Relaxed surfaces of SbNdTe (P4/nmm)

Miller indices refer to the conventional cell with roughly a = 4.3 Å, c = 9.4 Å. A slab's termination, or an adsorbate's site, needn't be the most stable one. Unless it was free, the lattice is the bulk crystal's, which may come from another functional.

A (001) slab (4 Nd, 4 Sb and 4 Te atoms), relaxed in r2SCAN+rVV10:
12
Lattice="4.3192 0 0 0 4.3192 0 0 0 32.2666" pbc="T T F"
Te 3.239 3.239 7.682
Nd 1.08 1.08 8.74
Sb 3.239 1.08 11.362
Sb 1.08 3.239 11.362
Nd 3.239 3.239 13.99
Te 1.08 1.08 14.956
Te 3.239 3.239 17.31
Nd 1.08 1.08 18.277
Sb 3.239 1.08 20.905
Sb 1.08 3.239 20.905
Nd 3.239 3.239 23.526
Te 1.08 1.08 24.584

A (111) slab (10 Nd, 10 Sb and 10 Te atoms), relaxed in r2SCAN+rVV10:
30
Lattice="6.1083 0 0 3.0542 10.0265 0 0 0 28.461" pbc="T T F"
Te 3.054 2.877 7.852
Nd 6.108 2.045 8.102
Sb 4.677 9.046 8.482
Sb 7.54 9.046 8.482
Te 6.108 5.184 8.665
Nd 3.054 6.024 9.072
Nd 3.054 1.103 10.692
Te 6.108 2.016 11.095
Sb 4.55 8.162 11.252
Sb 7.666 8.162 11.252
Te 3.054 4.277 11.642
Nd 6.108 5.201 11.903
Nd 6.108 0.125 13.629
Te 3.054 1.1 13.884
Sb 4.661 7.236 14.23
Sb 7.556 7.236 14.23
Te 6.108 3.344 14.577
Nd 3.054 4.319 14.832
Nd 6.108 9.27 16.558
Te 6.108 0.167 16.819
Sb 4.55 6.309 17.209
Sb 7.666 6.309 17.209
Te 3.054 2.428 17.366
Nd 6.108 3.342 17.769
Nd 3.054 8.447 19.389
Te 6.108 9.287 19.796
Sb 4.677 5.425 19.979
Sb 7.54 5.425 19.979
Nd 3.054 2.399 20.359
Te 6.108 1.567 20.609

A (212) slab (12 Nd, 12 Sb and 12 Te atoms), relaxed in r2SCAN+rVV10:
36
Lattice="9.6581 0 0 1.9316 10.3019 0 0 0 26.2512" pbc="T T F"
Te 10.129 8.494 7.639
Sb 9.064 2.495 8.268
Nd 3.18 9.699 8.573
Sb 2.184 2.726 9.061
Nd 10.247 5.67 9.109
Te 6.242 9.28 9.327
Te 3.44 6.703 9.532
Nd 7.191 0.171 9.993
Sb 5.383 3.184 9.958
Sb 8.134 3.404 10.799
Nd 6.233 6.323 10.916
Te 9.158 7.495 11.386
Te 2.346 10.023 11.434
Sb 1.548 3.717 11.698
Nd 3.398 0.921 11.757
Sb 4.361 4.025 12.503
Nd 2.443 6.901 12.591
Te 6.294 0.456 13.072
Te 5.296 8.236 13.179
Nd 9.147 1.791 13.66
Sb 7.229 4.667 13.748
Nd 8.191 7.771 14.495
Sb 10.042 4.976 14.554
Te 11.176 8.971 14.817
Te 2.432 1.197 14.865
Nd 5.356 2.369 15.335
Sb 3.456 5.289 15.452
Sb 6.206 5.509 16.293
Nd 4.399 8.522 16.259
Te 8.15 1.99 16.719
Te 7.28 9.714 16.925
Nd 1.343 3.022 17.142
Sb 9.406 5.967 17.19
Nd 10.341 9.295 17.678
Sb 2.525 6.198 17.983
Te 1.461 0.198 18.612

A (313) slab (18 Nd, 18 Sb and 18 Te atoms), relaxed in r2SCAN+rVV10:
54
Lattice="10.4814 0 0 -1.7799 13.5422 0 0 0 27.7448" pbc="T T F"
Te 0.314 11.759 7.644
Sb 6.377 11.715 8.264
Nd 0.397 0.5 8.882
Te 0.329 7.552 8.907
Nd 3.087 12.199 9.176
Sb 7.479 0.704 9.316
Sb 6.245 7.672 9.442
Nd 9.091 10.046 9.768
Te 3.283 1.163 9.982
Te 0.234 3.467 10.056
Nd 3.023 7.992 10.493
Sb 5.645 10.221 10.642
Sb 6.336 3.659 10.688
Nd 9.006 6.017 11.02
Te 1.448 10.552 11.258
Te -1.542 12.786 11.602
Nd 3.114 3.775 11.707
Sb 5.651 6.206 11.849
Sb 4.758 13.122 11.923
Nd 8.969 1.905 12.258
Te 1.401 6.349 12.553
Te 8.884 8.734 12.72
Nd 1.453 13.305 12.899
Sb 5.735 2.15 13.079
Sb 4.622 8.937 13.331
Nd 7.103 11.227 13.585
Te 1.41 2.223 13.798
Te 8.874 4.639 13.947
Nd 1.401 9.177 14.16
Sb 3.882 11.467 14.413
Sb 4.549 4.712 14.666
Nd 7.051 7.099 14.845
Te -0.38 11.67 15.025
Te 8.882 0.513 15.192
Nd 1.314 4.957 15.487
Sb 3.745 7.282 15.822
Sb 4.632 0.656 15.896
Nd 7.169 3.087 16.038
Te -0.436 7.618 16.143
Te 7.055 9.852 16.486
Nd 1.277 0.845 16.725
Sb 3.948 3.203 17.056
Sb 2.859 10.183 17.103
Nd 5.48 12.412 17.252
Te -0.432 3.395 17.688
Te 7 5.7 17.763
Nd -0.587 10.358 17.977
Sb 2.258 12.732 18.303
Sb 2.805 6.158 18.429
Nd 5.417 8.205 18.568
Te 8.175 12.852 18.838
Nd -0.595 6.362 18.863
Sb 2.126 8.689 19.48
Te 8.189 8.645 20.101

A (101) slab (8 Nd, 8 Sb and 8 Te atoms), relaxed in r2SCAN+rVV10:
24
Lattice="4.3192 0 0 0 10.4814 0 0 0 30.264" pbc="T T F"
Te 3.239 2.179 7.65
Sb 3.239 8.065 8.124
Nd 1.08 0.444 9.172
Nd 3.239 4.879 9.271
Sb 1.08 7.512 9.972
Te 1.08 3.24 10.801
Te 3.239 0.223 11.608
Sb 3.239 6.436 12.24
Nd 3.239 3.179 13.173
Nd 1.08 8.943 13.162
Sb 1.08 5.673 14.04
Te 1.08 1.401 14.693
Te 3.239 8.882 15.571
Sb 3.239 4.611 16.224
Nd 3.239 1.34 17.102
Nd 1.08 7.105 17.091
Sb 1.08 3.847 18.024
Te 1.08 10.06 18.656
Te 3.239 7.044 19.462
Sb 3.239 2.771 20.292
Nd 1.08 5.405 20.993
Nd 3.239 9.84 21.092
Sb 1.08 2.219 22.14
Te 1.08 8.104 22.614

A (211) slab (12 Nd, 12 Sb and 12 Te atoms), relaxed in r2SCAN+rVV10:
36
Lattice="9.6581 0 0 -3.8633 9.7434 0 0 0 26.3997" pbc="T T F"
Te 4.368 7.063 7.546
Sb 6.167 1.155 8.15
Nd 4.537 4.106 8.604
Nd -2.615 8.12 8.748
Sb 8.964 1.332 8.926
Te 7.329 4.989 9.172
Te 0.401 7.468 9.472
Sb 2.491 1.516 9.805
Nd 3.295 8.556 10.224
Nd 0.433 4.312 10.424
Sb 5.24 1.655 10.779
Te 3.374 5.377 11.131
Te 6.222 7.834 11.615
Sb 8.303 1.791 11.668
Nd 6.314 4.545 12.221
Nd -0.465 8.962 12.227
Sb 1.474 2.002 12.495
Te -0.488 5.723 13.033
Te 2.42 8.232 13.367
Sb 4.321 2.21 13.904
Nd 2.397 4.994 14.173
Nd 5.275 9.411 14.179
Sb 7.15 2.421 14.732
Te 5.368 6.122 14.785
Te -1.442 8.579 15.268
Sb 0.554 2.557 15.62
Nd 1.498 9.644 15.976
Nd -1.363 5.4 16.176
Sb 3.304 2.696 16.595
Te 1.53 6.488 16.928
Te 4.261 8.967 17.228
Sb 6.489 2.88 17.474
Nd 4.546 5.836 17.652
Nd 1.258 0.106 17.796
Sb -0.372 3.057 18.25
Te -2.436 6.893 18.854

A (312) slab (16 Nd, 16 Sb and 16 Te atoms), relaxed in r2SCAN+rVV10:
48
Lattice="11.3365 0 0 4.7538 11.9678 0 0 0 26.0256" pbc="T T F"
Sb 10.398 2.768 7.805
Te 4.958 5.053 7.963
Nd 13.69 11.443 8.232
Te 11.017 10.033 8.576
Sb 0.678 0.678 8.998
Nd 2.378 3.558 9.11
Sb 8.933 6.51 9.11
Te 14.778 8.831 9.219
Nd 7.278 3.446 9.32
Te 4.654 1.727 9.988
Sb 10.399 4.313 10.233
Nd 11.92 7.549 10.33
Nd 5.752 7.012 10.405
Sb 7.292 10.152 10.393
Te 8.265 0.741 10.841
Te 2.967 5.588 11.374
Nd 10.232 11.067 11.518
Sb 0.825 1.861 11.634
Sb 8.761 7.968 11.59
Nd 15.515 10.81 11.726
Te 6.642 4.467 12.125
Te 12.72 9.379 12.704
Sb 7.144 11.662 12.848
Nd 3.826 2.828 12.891
Nd 9.156 2.753 13.135
Sb 10.592 5.888 13.177
Te 5.016 8.17 13.321
Te 6.34 1.115 13.9
Nd 13.557 6.739 14.299
Sb 12.157 3.721 14.391
Sb 8.975 9.582 14.435
Nd 7.504 6.482 14.508
Te 14.769 11.962 14.652
Te 4.718 4.84 15.184
Sb 10.444 7.397 15.633
Nd 11.984 10.538 15.621
Nd 5.816 10.001 15.695
Sb 2.583 1.268 15.793
Te 8.328 3.855 16.037
Nd 5.704 2.135 16.706
Te 14.295 8.719 16.807
Nd 10.604 2.024 16.916
Sb 8.803 11.04 16.915
Sb 12.304 4.903 17.028
Te 6.719 7.516 17.45
Nd 4.046 6.107 17.793
Te 8.025 0.529 18.062
Sb 2.584 2.814 18.221
